Relaxed structures: BaCaBeSb2

Biaxial strain was applied to BaCaBeSb2 in the (100) plane. Positive strain is tensile. Indices refer to the conventional cell of the ordered crystal (Cmc21). The atoms and the rest of the lattice relaxed, so that the only stress is the imposed one.

BaCaBeSb2 (Cmc21), relaxed in HISS:
{"group": "Cmc2_1", "cell": {"a": 4.539, "b": 17.921, "c": 7.362}, "sites": [["Ba", "4a", 0, 0.2052, 0.0038], ["Be", "4a", 0, 0.4189, 0.8798], ["Ca", "4a", 0, 0.018, 0.7368], ["Sb", "4a", 0, 0.1498, 0.4621], ["Sb", "4a", 0, 0.4426, 0.5195]]}

BaCaBeSb2 (Cmc21), -1.6% biaxial strain in the (100) plane, relaxed in r2SCAN:
{"group": "Cmc2_1", "cell": {"a": 4.607, "b": 17.691, "c": 7.241}, "sites": [["Ba", "4a", 0, 0.2058, 0.5012], ["Be", "4a", 0, 0.419, 0.6179], ["Ca", "4a", 0, 0.0159, 0.7629], ["Sb", "4a", 0, 0.1505, 0.0339], ["Sb", "4a", 0, 0.4417, 0.9822]]}

BaCaBeSb2 (Cmc21), -1.6% biaxial strain in the (100) plane, relaxed in PBEsol:
{"group": "Cmc2_1", "cell": {"a": 4.558, "b": 17.419, "c": 7.131}, "sites": [["Ba", "4a", 0, 0.2065, 0.999], ["Be", "4a", 0, 0.4186, 0.8839], ["Ca", "4a", 0, 0.0157, 0.7369], ["Sb", "4a", 0, 0.1509, 0.4654], ["Sb", "4a", 0, 0.4407, 0.5168]]}

BaCaBeSb2 (Cmc21), -1.6% biaxial strain in the (100) plane, relaxed in HISS:
{"group": "Cmc2_1", "cell": {"a": 4.587, "b": 17.634, "c": 7.244}, "sites": [["Ba", "4a", 0, 0.2059, 0.9995], ["Be", "4a", 0, 0.4192, 0.8813], ["Ca", "4a", 0, 0.0166, 0.7378], ["Sb", "4a", 0, 0.1504, 0.4644], ["Sb", "4a", 0, 0.4418, 0.519]]}

BaCaBeSb2 (Cmc21), -0.8% biaxial strain in the (100) plane, relaxed in r2SCAN:
{"group": "Cmc2_1", "cell": {"a": 4.581, "b": 17.835, "c": 7.299}, "sites": [["Ba", "4a", 0, 0.2054, 0.0008], ["Be", "4a", 0, 0.4188, 0.8813], ["Ca", "4a", 0, 0.0167, 0.7366], ["Sb", "4a", 0, 0.1502, 0.4651], ["Sb", "4a", 0, 0.4421, 0.5181]]}

BaCaBeSb2 (Cmc21), -0.8% biaxial strain in the (100) plane, relaxed in PBEsol:
{"group": "Cmc2_1", "cell": {"a": 4.531, "b": 17.56, "c": 7.188}, "sites": [["Ba", "4a", 0, 0.2061, 0.499], ["Be", "4a", 0, 0.4187, 0.6172], ["Ca", "4a", 0, 0.0166, 0.7635], ["Sb", "4a", 0, 0.1506, 0.0357], ["Sb", "4a", 0, 0.4412, 0.9826]]}

BaCaBeSb2 (Cmc21), -0.8% biaxial strain in the (100) plane, relaxed in HISS:
{"group": "Cmc2_1", "cell": {"a": 4.562, "b": 17.777, "c": 7.303}, "sites": [["Ba", "4a", 0, 0.2055, 0.0016], ["Be", "4a", 0, 0.4191, 0.8806], ["Ca", "4a", 0, 0.0173, 0.7373], ["Sb", "4a", 0, 0.1501, 0.4632], ["Sb", "4a", 0, 0.4422, 0.5193]]}

BaCaBeSb2 (Cmc21), +0.8% biaxial strain in the (100) plane, relaxed in r2SCAN:
{"group": "Cmc2_1", "cell": {"a": 4.533, "b": 18.122, "c": 7.417}, "sites": [["Ba", "4a", 0, 0.2046, 0.0053], ["Be", "4a", 0, 0.4184, 0.8797], ["Ca", "4a", 0, 0.0181, 0.7355], ["Sb", "4a", 0, 0.1498, 0.4631], ["Sb", "4a", 0, 0.4429, 0.5185]]}

BaCaBeSb2 (Cmc21), +0.8% biaxial strain in the (100) plane, relaxed in PBEsol:
{"group": "Cmc2_1", "cell": {"a": 4.482, "b": 17.844, "c": 7.304}, "sites": [["Ba", "4a", 0, 0.2055, 0.4944], ["Be", "4a", 0, 0.4187, 0.6195], ["Ca", "4a", 0, 0.0182, 0.7645], ["Sb", "4a", 0, 0.15, 0.0379], ["Sb", "4a", 0, 0.442, 0.9817]]}

BaCaBeSb2 (Cmc21), +0.8% biaxial strain in the (100) plane, relaxed in HISS:
{"group": "Cmc2_1", "cell": {"a": 4.516, "b": 18.064, "c": 7.421}, "sites": [["Ba", "4a", 0, 0.2048, 0.0062], ["Be", "4a", 0, 0.4186, 0.879], ["Ca", "4a", 0, 0.0187, 0.7362], ["Sb", "4a", 0, 0.1496, 0.461], ["Sb", "4a", 0, 0.443, 0.5196]]}

BaCaBeSb2 (Cmc21), +1.6% biaxial strain in the (100) plane, relaxed in r2SCAN:
{"group": "Cmc2_1", "cell": {"a": 4.511, "b": 18.266, "c": 7.476}, "sites": [["Ba", "4a", 0, 0.2042, 0.0076], ["Be", "4a", 0, 0.4182, 0.8789], ["Ca", "4a", 0, 0.0188, 0.7349], ["Sb", "4a", 0, 0.1495, 0.4621], ["Sb", "4a", 0, 0.4432, 0.5186]]}

BaCaBeSb2 (Cmc21), +1.6% biaxial strain in the (100) plane, relaxed in PBEsol:
{"group": "Cmc2_1", "cell": {"a": 4.459, "b": 17.985, "c": 7.362}, "sites": [["Ba", "4a", 0, 0.2051, 0.008], ["Be", "4a", 0, 0.4186, 0.8794], ["Ca", "4a", 0, 0.019, 0.735], ["Sb", "4a", 0, 0.1497, 0.4611], ["Sb", "4a", 0, 0.4423, 0.5186]]}

BaCaBeSb2 (Cmc21), +1.6% biaxial strain in the (100) plane, relaxed in HISS:
{"group": "Cmc2_1", "cell": {"a": 4.494, "b": 18.207, "c": 7.48}, "sites": [["Ba", "4a", 0, 0.2043, 0.0086], ["Be", "4a", 0, 0.4183, 0.8781], ["Ca", "4a", 0, 0.0194, 0.7356], ["Sb", "4a", 0, 0.1493, 0.46], ["Sb", "4a", 0, 0.4433, 0.5197]]}

BaCaBeSb2 (Cmc21), +1.6% biaxial strain in the (100) plane, other dimensions held, relaxed in r2SCAN:
{"group": "Cmc2_1", "cell": {"a": 4.557, "b": 18.266, "c": 7.476}, "sites": [["Ba", "4a", 0, 0.2043, 0.007], ["Be", "4a", 0, 0.4186, 0.8789], ["Ca", "4a", 0, 0.0182, 0.7351], ["Sb", "4a", 0, 0.1494, 0.4623], ["Sb", "4a", 0, 0.4432, 0.5186]]}

BaCaBeSb2 (Cmc21), +1.6% biaxial strain in the (100) plane, other dimensions held, relaxed in PBEsol:
{"group": "Cmc2_1", "cell": {"a": 4.506, "b": 17.985, "c": 7.362}, "sites": [["Ba", "4a", 0, 0.2052, 0.0072], ["Be", "4a", 0, 0.4189, 0.8795], ["Ca", "4a", 0, 0.0183, 0.7353], ["Sb", "4a", 0, 0.1496, 0.4614], ["Sb", "4a", 0, 0.4424, 0.5185]]}

BaCaBeSb2 (Cmc21), +1.6% biaxial strain in the (100) plane, other dimensions held, relaxed in HISS:
{"group": "Cmc2_1", "cell": {"a": 4.538, "b": 18.207, "c": 7.48}, "sites": [["Ba", "4a", 0, 0.2044, 0.0081], ["Be", "4a", 0, 0.4187, 0.8781], ["Ca", "4a", 0, 0.0188, 0.7359], ["Sb", "4a", 0, 0.1492, 0.4602], ["Sb", "4a", 0, 0.4433, 0.5197]]}
